Relaxed structures from a DFT study of the Σ19 (331)[1-10] symmetric tilt grain boundary in CsCl-type IrAl

They can include metastable forms and reference structures, such as a clean host or a free molecule. Learned potentials proposed many of the starting structures, and made any amorphous part.

One form of the boundary (72 Al and 72 Ir atoms), relaxed in r2SCAN:
144
Lattice="8.4672 0 0 2.1168 9.2269 0 0 0 25.6033" pbc="T T T"
Al 2.03 4.603 0.18
Al 6.262 4.602 0.168
Ir 4.156 3.13 0.49
Ir 8.372 3.142 0.501
Al 2.029 1.688 0.842
Al 6.268 1.687 0.858
Ir 4.154 0.228 1.191
Ir 8.38 0.239 1.217
Al 4.143 7.996 1.619
Al 8.392 8.003 1.612
Ir 6.266 6.54 1.864
Ir 2.035 6.57 1.873
Al 4.13 5.074 2.233
Al 8.386 5.093 2.229
Ir 2.021 3.604 2.49
Ir 6.257 3.617 2.528
Al 4.134 2.179 2.94
Al 8.4 2.21 2.973
Ir 2.03 0.749 3.236
Ir 6.287 0.786 3.266
Al 6.275 8.535 3.579
Al 2.047 8.505 3.758
Ir 8.432 7.052 3.943
Ir 4.102 7.003 3.973
Al 2 5.538 4.192
Al 6.219 5.489 4.234
Ir 4.008 4.047 4.535
Ir 8.404 4.15 4.554
Al 6.29 2.859 5.312
Ir 4.185 1.305 5.405
Ir 8.443 1.377 5.427
Al 4.175 9.124 5.535
Al 8.426 9.107 5.556
Ir 6.293 7.495 5.754
Al 1.986 3.201 5.866
Al 7.529 5.328 6.522
Ir 4.955 5.202 6.586
Al 2.238 6.088 6.913
Ir 8.585 7.445 7.318
Ir 4.243 7.587 7.388
Al 2.148 8.965 7.402
Al 6.421 9.077 7.581
Ir 2.166 1.305 7.728
Ir 6.413 1.314 7.709
Al 4.358 2.841 7.774
Al 8.527 2.781 7.925
Ir 2.255 4.123 8.474
Ir 6.523 4.173 8.574
Al 8.616 5.538 8.916
Al 4.319 5.571 8.957
Ir 2.188 7.059 9.293
Ir 6.458 7.057 9.265
Al 8.548 8.553 9.538
Al 4.317 8.56 9.59
Ir 8.542 0.778 9.845
Ir 4.319 0.805 9.872
Al 2.206 2.219 10.176
Al 6.434 2.229 10.165
Ir 4.322 3.642 10.602
Ir 8.568 3.63 10.59
Al 2.211 5.09 10.913
Al 6.442 5.104 10.919
Ir 4.314 6.583 11.287
Ir 8.561 6.57 11.286
Al 2.198 8.046 11.612
Al 6.442 8.033 11.563
Ir 6.434 0.277 11.946
Ir 2.205 0.276 11.954
Al 4.321 1.726 12.295
Al 8.552 1.707 12.287
Ir 2.193 3.155 12.638
Ir 6.447 3.159 12.636
Al 4.322 4.625 12.97
Al 8.554 4.624 12.982
Ir 2.212 6.085 13.303
Ir 6.428 6.097 13.292
Al 8.555 7.539 13.644
Al 4.316 7.539 13.659
Ir 2.204 8.988 14.019
Ir 6.43 8.999 13.993
Al 2.192 1.224 14.413
Al 6.441 1.231 14.421
Ir 4.318 2.687 14.665
Ir 8.549 2.657 14.674
Al 2.198 4.134 15.031
Al 6.454 4.153 15.034
Ir 4.327 5.61 15.329
Ir 8.563 5.623 15.292
Al 6.45 7.047 15.742
Al 2.184 7.017 15.774
Ir 8.554 8.478 16.037
Ir 4.297 8.441 16.068
Al 4.309 0.692 16.381
Al 8.536 0.722 16.56
Ir 2.152 2.175 16.745
Ir 6.482 2.224 16.774
Al 4.365 3.737 17.036
Al 8.584 3.689 16.994
Ir 6.576 5.18 17.337
Ir 2.18 5.077 17.356
Al 4.294 6.368 18.113
Ir 2.141 7.849 18.229
Ir 6.399 7.922 18.207
Al 6.409 0.103 18.336
Al 2.158 0.12 18.358
Ir 4.291 1.731 18.555
Al 8.597 6.026 18.667
Al 3.055 3.899 19.324
Ir 5.629 4.025 19.388
Al 8.346 3.139 19.714
Ir 1.999 1.782 20.12
Al 8.436 0.262 20.204
Ir 6.341 1.64 20.19
Al 4.163 0.15 20.382
Ir 4.171 7.913 20.51
Ir 8.418 7.922 20.53
Al 6.226 6.386 20.576
Al 2.057 6.446 20.727
Ir 8.329 5.104 21.276
Ir 4.061 5.054 21.376
Al 1.968 3.689 21.718
Al 6.265 3.656 21.759
Ir 4.126 2.17 22.067
Ir 8.395 2.168 22.095
Al 2.036 0.674 22.339
Al 6.267 0.667 22.392
Ir 2.042 8.449 22.647
Ir 6.265 8.422 22.674
Al 4.15 6.998 22.966
Al 8.378 7.008 22.977
Ir 2.016 5.596 23.391
Ir 6.262 5.585 23.403
Al 4.142 4.123 23.721
Al 8.372 4.137 23.715
Ir 6.27 2.644 24.089
Ir 2.023 2.657 24.088
Al 4.142 1.194 24.365
Al 8.386 1.181 24.414
Ir 4.15 8.95 24.748
Ir 8.379 8.951 24.755
Al 2.032 7.52 25.089
Al 6.263 7.501 25.096
Ir 4.137 6.068 25.438
Ir 8.391 6.072 25.44

One form of the boundary (70 Al and 70 Ir atoms), relaxed in r2SCAN:
140
Lattice="8.4672 0 0 2.1168 9.2269 0 0 0 24.8943" pbc="T T T"
Al 2.147 4.638 0.171
Al 6.367 4.629 0.155
Ir 4.257 3.17 0.491
Ir 8.49 3.17 0.501
Al 6.362 1.736 0.808
Al 2.151 1.694 0.884
Ir 4.254 0.269 1.196
Ir 8.491 0.254 1.182
Al 4.265 8.05 1.579
Al 8.481 8.043 1.558
Ir 2.148 6.593 1.839
Ir 6.366 6.591 1.854
Al 4.272 5.096 2.225
Al 8.48 5.145 2.163
Ir 2.161 3.642 2.519
Ir 6.358 3.656 2.514
Al 8.485 2.153 2.883
Al 4.266 2.29 2.988
Ir 6.358 0.794 3.173
Ir 2.149 0.776 3.29
Al 2.157 8.499 3.707
Al 6.355 8.501 3.71
Ir 4.261 7.024 3.899
Ir 8.497 7.072 3.907
Al 2.104 5.589 4.173
Al 6.478 5.606 4.321
Ir 8.468 4.079 4.387
Ir 4.266 4.324 4.64
Al 2.137 2.853 5.244
Ir 8.481 1.318 5.304
Ir 4.24 1.369 5.325
Al 8.469 9.137 5.393
Al 6.368 3.037 5.513
Al 4.231 8.776 5.619
Al 9.181 5.17 6.324
Ir 2.899 6.491 6.337
Ir 5.523 6.488 6.385
Ir 8.441 7.343 6.99
Al 2.071 8.826 7.145
Al 6.355 8.826 7.142
Ir 2.114 1.256 7.431
Ir 6.329 1.263 7.463
Al 4.196 2.813 7.531
Al 8.465 2.714 7.618
Ir 6.348 4.156 8.149
Ir 2.064 4.192 8.195
Al 4.211 5.595 8.341
Al 8.394 5.532 8.684
Ir 2.066 7.013 8.926
Ir 6.349 6.999 8.927
Al 4.211 8.455 9.055
Al 8.444 8.508 9.206
Ir 4.208 0.74 9.493
Ir 8.453 0.736 9.497
Al 2.111 2.194 9.794
Al 6.313 2.208 9.814
Ir 4.208 3.635 10.197
Ir 8.446 3.587 10.243
Al 2.102 5.078 10.566
Al 6.314 5.062 10.559
Ir 4.21 6.543 10.88
Ir 8.445 6.556 10.979
Al 2.103 8.01 11.229
Al 6.321 8.019 11.232
Ir 2.096 0.236 11.556
Ir 6.327 0.248 11.585
Al 4.209 1.687 11.905
Al 8.447 1.667 11.91
Ir 2.095 3.125 12.251
Ir 6.326 3.127 12.262
Al 4.217 4.598 12.603
Al 8.437 4.589 12.618
Ir 2.094 6.057 12.948
Ir 6.327 6.057 12.938
Al 4.222 7.491 13.255
Al 8.433 7.533 13.331
Ir 2.093 8.973 13.629
Ir 6.33 8.958 13.643
Al 2.103 1.184 14.005
Al 6.319 1.177 14.026
Ir 4.218 2.636 14.301
Ir 8.436 2.634 14.286
Al 2.104 4.082 14.61
Al 6.312 4.13 14.672
Ir 4.226 5.571 14.961
Ir 8.423 5.585 14.966
Al 2.099 7.074 15.33
Al 6.318 6.937 15.435
Ir 4.226 8.433 15.62
Ir 8.435 8.451 15.737
Al 4.229 0.726 16.157
Al 8.427 0.728 16.154
Ir 6.323 2.203 16.346
Ir 2.087 2.155 16.354
Al 8.48 3.638 16.62
Al 4.106 3.621 16.768
Ir 2.116 5.148 16.834
Ir 6.318 4.903 17.087
Al 8.447 6.374 17.692
Al 2.115 0.09 17.84
Ir 2.103 7.909 17.751
Ir 6.344 7.858 17.772
Al 4.216 6.19 17.96
Al 6.353 0.451 18.066
Ir 5.061 2.738 18.832
Ir 7.685 2.736 18.784
Al 1.403 4.057 18.772
Ir 2.143 1.884 19.438
Al 4.229 0.401 19.589
Al 8.513 0.401 19.592
Ir 4.255 7.964 19.91
Ir 8.47 7.971 19.878
Al 6.388 6.414 19.978
Al 2.119 6.513 20.066
Ir 8.52 5.035 20.643
Ir 4.236 5.071 20.596
Al 6.372 3.632 20.788
Al 2.19 3.695 21.131
Ir 4.235 2.228 21.374
Ir 8.518 2.214 21.373
Al 6.373 0.772 21.502
Al 2.14 0.719 21.653
Ir 2.131 8.49 21.944
Ir 6.376 8.487 21.94
Al 8.473 7.033 22.241
Al 4.271 7.018 22.261
Ir 6.376 5.592 22.644
Ir 2.138 5.64 22.69
Al 8.482 4.149 23.014
Al 4.27 4.165 23.006
Ir 6.374 2.684 23.327
Ir 2.139 2.671 23.426
Al 4.263 1.208 23.68
Al 8.481 1.216 23.676
Ir 4.257 8.979 24.032
Ir 8.488 8.991 24.003
Al 6.375 7.54 24.352
Al 2.137 7.56 24.357
Ir 4.258 6.1 24.709
Ir 8.489 6.101 24.698

One form of the boundary (70 Al and 70 Ir atoms), relaxed in r2SCAN:
140
Lattice="8.4672 0 0 2.1168 9.2269 0 0 0 24.8728" pbc="T T T"
Al 2.137 3.136 0.331
Al 6.352 3.124 0.339
Ir 4.242 1.666 0.693
Ir 8.478 1.679 0.695
Al 2.129 0.165 1.024
Al 6.355 0.208 1.064
Ir 2.118 7.948 1.334
Ir 6.367 7.971 1.303
Al 4.243 6.524 1.672
Al 8.481 6.513 1.744
Ir 2.116 5.065 2.011
Ir 6.378 5.052 2
Al 4.26 3.605 2.411
Al 8.451 3.634 2.466
Ir 2.123 2.153 2.741
Ir 6.364 2.197 2.786
Al 8.468 0.728 2.984
Al 4.253 0.71 3.098
Ir 4.231 8.465 3.341
Ir 8.487 8.458 3.375
Al 6.369 6.985 3.702
Ir 4.354 5.548 3.959
Al 2.17 6.911 4.011
Ir 8.456 5.574 4.14
Al 2.032 4.037 4.333
Al 6.351 4.227 4.838
Ir 4.238 2.72 4.928
Ir 8.428 2.754 5.004
Al 6.303 1.219 5.148
Al 2.127 1.221 5.158
Ir 2.108 9.103 5.194
Ir 6.322 8.887 5.316
Ir 2.92 5.223 6.142
Al 4.933 6.767 6.129
Al 7.632 6.884 6.126
Al 2.105 7.409 6.84
Al 8.51 4.415 7.058
Ir 8.502 8.982 7.142
Al 4.226 1.28 7.226
Ir 4.198 8.975 7.159
Al 8.484 1.278 7.261
Ir 6.382 2.786 7.358
Ir 2.072 2.808 7.46
Al 4.324 4.225 7.831
Ir 6.41 5.687 8.177
Ir 1.966 5.577 8.519
Al 4.216 7.022 8.703
Al 8.442 7.057 8.725
Ir 6.34 8.562 9.048
Ir 2.106 8.545 9.121
Al 2.111 0.83 9.333
Al 6.336 0.825 9.324
Ir 4.236 2.289 9.598
Ir 8.445 2.256 9.636
Al 6.381 3.74 9.858
Al 2.079 3.649 10.001
Ir 4.246 5.128 10.371
Ir 8.431 5.137 10.437
Al 6.343 6.586 10.659
Al 2.104 6.596 10.771
Ir 4.225 8.056 11.105
Ir 8.457 8.074 11.109
Al 4.225 0.287 11.353
Al 8.457 0.325 11.412
Ir 2.118 1.753 11.721
Ir 6.329 1.779 11.691
Al 4.225 3.212 12.067
Al 8.452 3.205 12.056
Ir 2.117 4.646 12.431
Ir 6.332 4.653 12.414
Al 4.232 6.103 12.775
Al 8.447 6.091 12.767
Ir 2.106 7.548 13.131
Ir 6.342 7.561 13.129
Al 4.229 9.019 13.5
Al 8.455 9.062 13.46
Ir 4.217 1.255 13.739
Ir 8.466 1.279 13.77
Al 6.341 2.703 14.109
Al 2.103 2.714 14.181
Ir 4.206 4.175 14.437
Ir 8.468 4.162 14.448
Al 6.324 5.622 14.848
Al 2.133 5.593 14.902
Ir 4.22 7.03 15.222
Ir 8.461 7.074 15.177
Al 2.116 8.499 15.42
Al 6.331 8.517 15.534
Ir 2.097 0.769 15.811
Ir 6.353 0.762 15.777
Al 4.215 2.242 16.138
Al 8.414 2.316 16.447
Ir 6.23 3.679 16.395
Ir 2.128 3.653 16.576
Al 8.551 5.19 16.77
Al 4.233 5 17.274
Ir 2.156 6.473 17.44
Ir 6.346 6.507 17.364
Ir 8.476 0.124 17.63
Al 4.281 8.008 17.584
Al 8.457 8.006 17.594
Ir 4.262 0.34 17.752
Al 2.952 2.343 18.563
Al 5.651 2.459 18.565
Ir 7.664 4.004 18.578
Al 8.479 1.818 19.276
Al 2.074 4.812 19.494
Ir 2.082 0.245 19.578
Ir 6.386 0.252 19.595
Al 2.1 7.949 19.698
Al 6.358 7.947 19.662
Ir 4.202 6.441 19.795
Ir 8.512 6.419 19.897
Al 6.26 5.002 20.267
Ir 4.174 3.54 20.613
Ir 8.618 3.65 20.955
Al 6.368 2.205 21.14
Al 2.142 2.17 21.162
Ir 4.244 0.665 21.484
Ir 8.478 0.682 21.557
Al 4.248 8.402 21.761
Al 8.473 8.397 21.769
Ir 6.348 6.938 22.034
Ir 2.139 6.971 22.072
Al 4.203 5.487 22.294
Al 8.505 5.578 22.437
Ir 6.338 4.099 22.807
Ir 2.153 4.09 22.873
Al 4.241 2.641 23.096
Al 8.48 2.631 23.207
Ir 2.127 1.153 23.545
Ir 6.359 1.171 23.541
Al 2.127 8.902 23.848
Al 6.359 8.94 23.79
Ir 4.255 7.448 24.128
Ir 8.466 7.474 24.158
Al 2.132 6.022 24.492
Al 6.359 6.015 24.503
Ir 4.252 4.573 24.851
Ir 8.467 4.581 24.868

One form of the boundary (34 Al and 34 Ir atoms), relaxed in r2SCAN:
68
Lattice="4.2336 0 0 2.1168 9.2269 0 0 0 24.4633" pbc="T T T"
Ir 5.292 7.478 0.127
Al 3.175 6.007 0.457
Ir 1.058 4.545 0.828
Al 3.175 3.094 1.209
Ir 1.058 1.633 1.506
Al 3.175 0.188 1.848
Ir 3.175 7.964 2.142
Al 5.292 6.535 2.49
Ir 3.175 5.068 2.872
Al 1.058 3.564 3.261
Ir 3.175 2.094 3.548
Al 1.058 0.611 4.019
Ir 5.292 8.432 4.173
Al 3.175 7.132 4.672
Ir 5.292 5.633 4.826
Al 3.175 3.997 5.258
Ir 1.058 2.499 5.604
Al 1.058 4.578 6.93
Ir 3.175 6.047 6.922
Al 5.292 7.746 6.889
Al 3.175 1.503 7.021
Ir 3.175 9.194 7.506
Ir 1.058 2.639 8.36
Al 3.175 4.105 8.644
Ir 5.292 5.704 9.024
Al 3.175 7.195 9.173
Ir 5.292 8.571 9.597
Al 1.058 0.745 9.931
Ir 3.175 2.235 10.362
Al 1.058 3.707 10.664
Ir 3.175 5.198 11.017
Al 5.292 6.661 11.348
Ir 3.175 8.078 11.679
Al 3.175 0.295 11.994
Ir 1.058 1.748 12.359
Al 3.175 3.22 12.689
Ir 5.292 4.681 13.059
Al 3.175 6.133 13.44
Ir 5.292 7.594 13.737
Al 3.175 9.039 14.08
Ir 3.175 1.263 14.374
Al 1.058 2.692 14.721
Ir 3.175 4.159 15.103
Al 5.292 5.663 15.493
Ir 3.175 7.133 15.779
Al 5.292 8.616 16.251
Ir 1.058 0.795 16.405
Al 3.175 2.095 16.904
Ir 1.058 3.594 17.058
Al 3.175 5.23 17.49
Ir 5.292 6.728 17.836
Al 1.058 1.481 19.121
Ir 3.175 3.18 19.154
Al 5.292 4.649 19.161
Al 3.175 7.724 19.252
Ir 3.175 0.033 19.738
Ir 5.292 6.588 20.592
Al 3.175 5.122 20.876
Ir 1.058 3.523 21.255
Al 3.175 2.032 21.405
Ir 1.058 0.655 21.828
Al 5.292 8.482 22.163
Ir 3.175 6.992 22.593
Al 5.292 5.52 22.895
Ir 3.175 4.029 23.248
Al 1.058 2.566 23.58
Ir 3.175 1.149 23.911
Al 3.175 8.932 24.226

One form of the boundary (36 Al and 36 Ir atoms), relaxed in r2SCAN:
72
Lattice="4.2336 0 0 2.1168 9.2269 0 0 0 25.6704" pbc="T T T"
Al 2.201 4.613 0.174
Ir 4.319 3.151 0.517
Al 2.197 1.711 0.859
Ir 0.078 0.261 1.196
Al 4.31 8.014 1.581
Ir 2.194 6.556 1.85
Al 4.323 5.09 2.237
Ir 2.215 3.632 2.541
Al 4.315 2.216 2.99
Ir 2.188 0.793 3.278
Al 2.182 8.544 3.569
Ir 4.29 7.031 3.865
Al 2.254 5.533 4.252
Ir 4.353 4.127 4.601
Al 2.19 2.875 5.445
Ir 4.275 1.333 5.463
Al 4.28 9.028 5.561
Ir 2.135 7.498 5.73
Al 5.292 5.391 6.591
Ir 4.215 7.498 7.453
Al 6.304 9.028 7.622
Ir 2.075 1.333 7.72
Al 4.161 2.875 7.738
Ir 1.998 4.127 8.582
Al 4.096 5.533 8.931
Ir 2.06 7.031 9.318
Al 4.169 8.544 9.614
Ir 4.162 0.793 9.905
Al 2.035 2.216 10.192
Ir 4.136 3.632 10.642
Al 2.028 5.09 10.946
Ir 4.157 6.556 11.333
Al 2.04 8.014 11.601
Ir 2.038 0.261 11.987
Al 4.153 1.711 12.324
Ir 2.031 3.151 12.666
Al 4.15 4.613 13.009
Ir 2.031 6.076 13.352
Al 4.153 7.516 13.694
Ir 6.272 8.966 14.031
Al 2.04 1.213 14.417
Ir 4.157 2.671 14.685
Al 2.028 4.137 15.072
Ir 4.136 5.595 15.376
Al 2.035 7.01 15.825
Ir 4.162 8.434 16.113
Al 4.169 0.683 16.404
Ir 2.06 2.196 16.7
Al 4.096 3.694 17.087
Ir 1.998 5.1 17.436
Al 4.161 6.352 18.28
Ir 2.075 7.894 18.298
Al 2.071 0.199 18.396
Ir 4.215 1.729 18.565
Al 1.058 3.836 19.427
Ir 2.135 1.729 20.288
Al 0.046 0.199 20.457
Al 2.19 6.352 20.573
Ir 4.275 7.894 20.555
Ir 4.353 5.1 21.417
Al 2.254 3.694 21.766
Ir 4.29 2.196 22.153
Al 2.182 0.683 22.449
Ir 2.188 8.434 22.74
Al 4.315 7.01 23.028
Ir 2.215 5.595 23.477
Al 4.323 4.137 23.781
Ir 2.194 2.671 24.168
Al 4.31 1.213 24.436
Ir 4.312 8.966 24.822
Al 2.197 7.516 25.159
Ir 4.319 6.076 25.501

One form of the boundary (34 Al and 34 Ir atoms), relaxed in r2SCAN:
68
Lattice="4.2336 0 0 2.1168 9.2269 0 0 0 24.4633" pbc="T T T"
Al 2.117 4.908 0.161
Ir 4.234 3.464 0.476
Al 2.117 2.047 0.807
Ir 4.234 0.584 1.139
Al 4.234 8.32 1.492
Ir 2.117 6.848 1.794
Al 4.234 5.358 2.224
Ir 2.117 3.957 2.559
Al 4.234 2.581 2.982
Ir 2.117 1.09 3.131
Al 2.117 8.718 3.511
Ir 4.234 7.252 3.796
Ir 4.234 4.58 4.649
Al 2.117 6.116 5.137
Ir 4.234 1.433 5.233
Al 4.234 9.191 5.225
Al 2.117 3.132 5.266
Ir 4.234 7.113 6.552
Al 2.117 8.611 6.897
Ir 2.117 1.02 7.329
Al 4.234 2.519 7.483
Ir 2.117 3.819 7.982
Al 4.234 5.225 8.136
Ir 2.117 6.708 8.608
Al 4.234 8.178 8.895
Ir 4.234 0.455 9.284
Al 2.117 1.922 9.666
Ir 4.234 3.351 10.013
Al 2.117 4.802 10.307
Ir 4.234 6.247 10.65
Al 2.117 7.708 10.947
Ir 4.234 9.159 11.328
Al 4.234 1.394 11.698
Ir 2.117 2.866 12.029
Al 4.234 4.319 12.393
Ir 2.117 5.763 12.708
Al 4.234 7.18 13.039
Ir 2.117 8.643 13.371
Al 2.117 0.907 13.724
Ir 4.234 2.379 14.026
Al 2.117 3.869 14.456
Ir 4.234 5.269 14.79
Al 2.117 6.646 15.214
Ir 4.234 8.137 15.363
Al 4.234 0.509 15.743
Ir 2.117 1.975 16.028
Ir 2.117 4.647 16.881
Al 4.234 3.111 17.368
Al 2.117 0.035 17.457
Al 4.234 6.095 17.498
Ir 2.117 7.794 17.465
Ir 2.117 2.114 18.783
Al 4.234 0.616 19.129
Ir 4.234 8.207 19.56
Al 2.117 6.708 19.715
Ir 4.234 5.408 20.214
Al 2.117 4.002 20.368
Ir 4.234 2.519 20.84
Al 2.117 1.049 21.126
Ir 2.117 8.772 21.515
Al 4.234 7.305 21.897
Ir 2.117 5.876 22.245
Al 4.234 4.425 22.539
Ir 2.117 2.98 22.881
Al 4.234 1.519 23.178
Ir 2.117 0.067 23.56
Al 2.117 7.833 23.93
Ir 4.234 6.361 24.26

One form of the boundary (36 Al and 36 Ir atoms), relaxed in r2SCAN:
72
Lattice="4.2336 0 0 2.1168 9.2269 0 0 0 25.611" pbc="T T T"
Ir 4.752 6.374 0.153
Al 2.642 4.914 0.489
Ir 4.763 3.446 0.817
Al 2.636 2 1.2
Ir 0.513 0.54 1.55
Al 4.737 8.302 1.917
Ir 2.621 6.859 2.209
Al 4.763 5.419 2.511
Ir 2.682 3.945 2.845
Al 4.743 2.497 3.288
Ir 2.601 1.038 3.571
Al 2.57 8.791 4.05
Ir 4.759 7.347 4.274
Al 2.745 5.943 4.724
Ir 4.913 4.523 4.791
Al 2.447 2.898 5.39
Ir 4.524 1.573 5.707
Al 2.289 0.053 5.902
Ir 3.595 4.459 6.958
Al 1.528 5.794 7.126
Ir 3.777 7.273 7.463
Al 5.987 8.72 7.823
Ir 1.691 0.924 8.206
Al 3.773 2.351 8.265
Ir 1.585 3.826 8.907
Al 3.726 5.312 9.248
Ir 1.635 6.77 9.562
Al 3.741 8.227 9.844
Ir 3.713 0.451 10.257
Al 1.598 1.897 10.543
Ir 3.708 3.334 10.924
Al 1.596 4.793 11.224
Ir 3.722 6.279 11.602
Al 5.836 7.739 11.937
Ir 3.713 9.179 12.304
Al 3.716 1.402 12.638
Ir 1.598 2.853 12.958
Al 3.708 4.313 13.294
Ir 1.587 5.781 13.622
Al 3.715 7.227 14.005
Ir 5.837 8.687 14.356
Al 1.614 0.925 14.722
Ir 3.729 2.368 15.015
Al 1.587 3.808 15.316
Ir 3.669 5.281 15.651
Al 1.607 6.73 16.093
Ir 3.749 8.189 16.377
Al 3.781 0.436 16.856
Ir 1.592 1.88 17.08
Al 3.605 3.284 17.529
Ir 1.437 4.704 17.597
Al 3.903 6.329 18.196
Ir 1.826 7.654 18.512
Al 4.062 9.174 18.708
Ir 2.755 4.768 19.763
Al 4.822 3.432 19.932
Ir 2.573 1.954 20.269
Al 0.363 0.507 20.629
Ir 4.659 8.303 21.011
Al 2.578 6.876 21.071
Ir 4.765 5.401 21.712
Al 2.624 3.915 22.053
Ir 4.716 2.457 22.367
Al 2.609 1 22.65
Ir 2.637 8.775 23.063
Al 4.753 7.33 23.349
Ir 2.642 5.893 23.729
Al 4.754 4.434 24.029
Ir 2.628 2.948 24.408
Al 0.515 1.488 24.743
Ir 2.638 0.048 25.109
Al 2.634 7.825 25.443

One form of the boundary (70 Al and 70 Ir atoms), relaxed in r2SCAN:
140
Lattice="8.4672 0 0 2.1168 9.2269 0 0 0 24.8918" pbc="T T T"
Al 1.032 0.019 0.182
Al 5.277 0.023 0.232
Ir 5.264 7.786 0.541
Ir 9.511 7.784 0.536
Al 3.145 6.339 0.839
Al 7.401 6.323 0.94
Ir 5.268 4.871 1.228
Ir 9.509 4.883 1.235
Al 3.15 3.428 1.593
Al 7.393 3.444 1.628
Ir 1.028 1.979 1.87
Ir 5.278 1.981 1.907
Al 3.155 0.534 2.204
Al 7.382 0.484 2.267
Ir 3.136 8.26 2.545
Ir 7.405 8.272 2.578
Al 5.289 6.77 2.924
Al 9.489 6.904 3.032
Ir 3.143 5.422 3.223
Ir 7.406 5.38 3.325
Al 1.015 3.894 3.744
Al 5.293 3.878 3.757
Ir 7.386 2.404 3.944
Ir 3.138 2.469 3.942
Al 1.074 0.976 4.209
Al 5.157 1 4.373
Ir 5.288 8.694 4.433
Ir 9.497 8.937 4.684
Ir 5.332 5.93 5.342
Al 3.155 7.464 5.283
Al 3.176 4.523 5.438
Ir 9.488 5.975 5.366
Al 7.395 7.66 5.553
Al 7.406 4.161 5.657
Al 2.452 0.549 6.373
Ir 6.124 1.861 6.432
Ir 8.744 1.875 6.381
Ir 3.19 2.726 7.03
Al 1.098 4.212 7.185
Al 5.285 4.206 7.183
Ir 3.185 5.885 7.495
Ir 7.426 5.861 7.483
Al 9.544 7.421 7.574
Al 5.311 7.326 7.662
Ir 3.224 8.779 8.238
Ir 7.404 8.8 8.185
Al 7.437 0.979 8.387
Al 3.234 0.92 8.733
Ir 1.109 2.388 8.971
Ir 5.287 2.391 8.965
Al 7.43 3.836 9.097
Al 3.194 3.898 9.243
Ir 5.317 5.348 9.542
Ir 9.537 5.353 9.53
Al 7.44 6.824 9.825
Al 3.182 6.804 9.865
Ir 9.545 8.245 10.232
Ir 5.315 8.199 10.289
Al 1.073 0.456 10.612
Al 5.322 0.453 10.596
Ir 7.428 1.927 10.916
Ir 3.199 1.941 11.026
Al 1.072 3.403 11.271
Al 5.319 3.396 11.272
Ir 3.195 4.857 11.633
Ir 7.428 4.85 11.589
Al 9.542 6.294 11.932
Al 5.316 6.283 11.965
Ir 3.198 7.738 12.306
Ir 7.429 7.738 12.289
Al 9.552 9.207 12.627
Al 5.307 9.204 12.677
Ir 1.073 1.443 12.982
Ir 5.32 1.441 12.987
Al 7.439 2.888 13.284
Al 3.183 2.904 13.386
Ir 1.075 4.344 13.681
Ir 5.316 4.356 13.673
Al 7.434 5.799 14.039
Al 3.191 5.783 14.074
Ir 9.556 7.248 14.315
Ir 5.306 7.246 14.353
Al 3.202 8.743 14.713
Al 7.429 8.693 14.65
Ir 3.179 0.955 15.024
Ir 7.448 0.967 14.991
Al 5.295 2.457 15.37
Al 1.095 2.323 15.478
Ir 7.441 3.805 15.669
Ir 3.178 3.846 15.771
Al 5.291 5.349 16.203
Al 9.569 5.333 16.19
Ir 3.198 6.823 16.39
Ir 7.446 6.757 16.388
Al 9.51 8.251 16.654
Al 5.427 8.227 16.819
Ir 5.296 0.533 16.878
Ir 1.087 0.29 17.13
Al 7.429 1.763 17.729
Ir 1.096 3.252 17.812
Ir 5.252 3.297 17.788
Al 7.408 4.704 17.884
Al 3.189 1.567 17.999
Al 3.178 5.066 18.103
Ir 1.84 7.352 18.826
Al 8.132 8.678 18.819
Ir 4.46 7.366 18.878
Ir 7.394 6.501 19.476
Al 5.299 5.021 19.629
Al 9.486 5.014 19.631
Ir 7.399 3.342 19.941
Ir 3.158 3.366 19.928
Al 1.04 1.806 20.02
Al 5.273 1.901 20.108
Ir 3.18 0.427 20.631
Ir 7.36 0.448 20.684
Al 3.146 8.248 20.833
Al 7.35 8.307 21.179
Ir 5.297 6.836 21.411
Ir 9.475 6.838 21.417
Al 3.154 5.391 21.543
Al 7.39 5.329 21.689
Ir 1.047 3.874 21.976
Ir 5.267 3.879 21.988
Al 3.144 2.403 22.271
Al 7.402 2.423 22.31
Ir 1.039 0.982 22.678
Ir 5.269 1.028 22.735
Al 5.262 8.774 23.042
Al 9.511 8.771 23.058
Ir 3.156 7.3 23.362
Ir 7.385 7.286 23.472
Al 5.265 5.831 23.718
Al 9.512 5.824 23.717
Ir 3.155 4.377 24.035
Ir 7.389 4.37 24.078
Al 1.042 2.933 24.378
Al 5.268 2.943 24.411
Ir 3.155 1.489 24.735
Ir 7.386 1.489 24.752
